Relaxed structures: AlAs/Al0.75Ga0.25P0.6875Sb0.3125 on GaAs(110)

Each layer is strained to the substrate's lattice, and an alloy is one quasirandom cell.

Bulk Al0.75Ga0.25P0.6875Sb0.3125, strained in its (110) plane (12 Al, 4 Ga, 11 P and 5 Sb atoms), relaxed in r2SCAN+rVV10:
32
Lattice="7.9917 0 0 0 11.302 0 0 0 8.0353" pbc="T T T"
Al 4.156 11.296 0.86
Al 7.871 0.158 1.012
P 1.948 4.24 1
P 6.04 4.233 1
Al 7.985 5.606 1.001
Sb 1.965 9.893 1.016
P 6.065 9.881 1.009
Al 3.999 5.461 1.125
Al 6.005 8.347 2.876
Sb 4.009 1.505 2.996
P 7.966 1.532 2.981
Al 1.841 2.956 2.995
Al 6.138 2.981 3.011
P 4.031 6.928 2.981
P 7.969 6.943 2.996
Al 2.005 8.21 3.002
Ga 4.022 5.514 4.903
Ga 7.983 0.272 4.994
P 1.956 4.238 5.021
P 6.034 4.228 5.02
Ga 7.961 5.628 5.038
Sb 1.952 9.893 5.004
Sb 6.035 9.889 5.012
Al 3.997 0.153 5.212
P 7.973 1.532 7.043
Al 6.014 2.903 7.029
Sb 4.018 6.975 7.045
Al 1.797 8.319 7.029
P 4.02 1.561 7.091
Al 1.98 2.879 7.052
P 7.94 6.919 7.058
Ga 6.158 8.456 7.152

A superlattice of the two layers (56 Al, 32 As, 8 Ga, 22 P and 10 Sb atoms), relaxed in r2SCAN:
128
Lattice="7.9917 0 0 0 11.302 0 0 0 32.1243" pbc="T T T"
Al 0 0.102 0.92
Al 3.997 0.062 0.941
As 1.967 4.185 1.001
As 6.021 4.179 1.013
Al 7.986 5.634 0.992
As 6.018 9.949 1.006
As 1.975 9.958 1.048
Al 3.997 5.527 1.134
As 3.997 1.399 3.006
As 7.99 1.395 3.013
Al 1.987 2.804 3.02
Al 6.003 2.803 3.027
As -0.001 7.078 2.982
As 3.996 7.081 3.032
Al 1.993 8.507 3.026
Al 5.999 8.508 3.007
Al 3.997 -0.001 5.018
As 2.001 4.244 5.012
As 5.992 4.245 5.012
Al 0 5.661 4.998
Al 3.997 5.669 5.036
As 2.001 9.885 5.04
As 5.991 9.882 5.036
Al 0 11.291 5.022
As 0 1.415 7.023
As 3.998 1.419 7.017
Al 1.997 2.836 7.028
Al 5.996 2.836 7.022
As 0 7.053 7.02
Al 1.997 8.467 7.029
Al 5.996 8.473 7.041
As 3.998 7.057 7.051
Al 0.001 0.006 9.037
Al 3.997 0.001 9.019
As 5.997 4.231 9.039
Al 0 5.65 9.034
As 1.997 9.892 9.01
As 5.997 9.887 9.045
As 1.998 4.232 9.051
Al 3.998 5.647 9.052
As 3.994 1.407 11.024
Al 5.996 2.81 11.039
As 0.005 7.059 11.043
Al 1.998 8.485 11.006
As 0.005 1.404 11.057
Al 2 2.825 11.065
As 3.994 7.063 11.053
Al 5.997 8.479 11.057
Al 4.001 0.024 13.042
As 5.992 4.214 13.04
Al 4.009 5.636 13.049
Al 7.984 5.62 13.035
As 2.002 9.902 12.993
Al 7.989 0.015 13.083
As 2.004 4.215 13.094
As 5.993 9.897 13.066
Al 1.991 8.372 14.89
As 7.965 7.018 15.036
As 4.022 1.438 15.054
As 7.969 1.433 15.11
Al 6.001 2.886 15.103
As 4.028 7.027 15.06
Al 6.01 8.493 15.073
Al 1.994 2.843 15.151
P 6.016 4.29 17.041
Sb 1.972 9.827 17.026
Al 4.151 11.233 16.985
P 1.975 4.286 17.056
Al 0.001 5.625 17.064
Al 3.996 5.586 17.06
P 6.04 9.817 17.054
Al 7.86 0.065 17.152
Al 6 8.317 18.931
P 7.963 1.548 19.033
Al 1.852 2.975 19.04
Al 6.126 3.006 19.047
P 4.026 6.921 19.015
Al 2.001 8.19 19.043
Sb 4.009 1.517 19.054
P 7.967 6.927 19.073
Ga 4.018 5.501 20.938
Ga 7.981 0.291 21.047
Sb 1.946 9.902 21.034
Sb 6.036 9.898 21.044
P 1.953 4.231 21.077
P 6.033 4.222 21.074
Ga 7.961 5.621 21.105
Al 3.995 0.157 21.265
P 7.972 1.533 23.099
Al 1.981 2.874 23.1
Al 6.011 2.898 23.083
P 7.944 6.929 23.113
Sb 4.014 6.983 23.071
Al 1.797 8.337 23.078
P 4.019 1.555 23.151
Ga 6.157 8.462 23.183
Al 4.156 11.298 24.96
Al 7.869 0.155 25.091
P 1.951 4.245 25.069
P 6.037 4.239 25.079
Al 7.985 5.607 25.085
Sb 1.966 9.89 25.127
P 6.063 9.881 25.082
Al 3.998 5.472 25.192
Al 6.003 8.344 26.946
P 7.962 1.54 27.044
Sb 4.013 1.504 27.103
Al 1.845 2.955 27.053
Al 6.135 2.996 27.095
P 4.032 6.928 27.056
P 7.967 6.945 27.078
Al 2.005 8.205 27.121
Ga 7.988 0.257 29.036
Ga 4.011 5.523 28.986
P 1.955 4.249 29.063
P 6.04 4.248 29.109
Ga 7.98 5.656 29.133
Sb 1.941 9.87 29.147
Sb 6.039 9.876 29.08
Al 3.992 0.12 29.305
Al 1.985 2.859 31.043
P 0.003 1.508 31.071
Al 6.005 2.845 31.065
Sb 3.988 7.001 31.124
P 3.991 1.533 31.177
P 7.987 6.964 31.162
Ga 6.145 8.428 31.215
Al 1.818 8.433 31.288
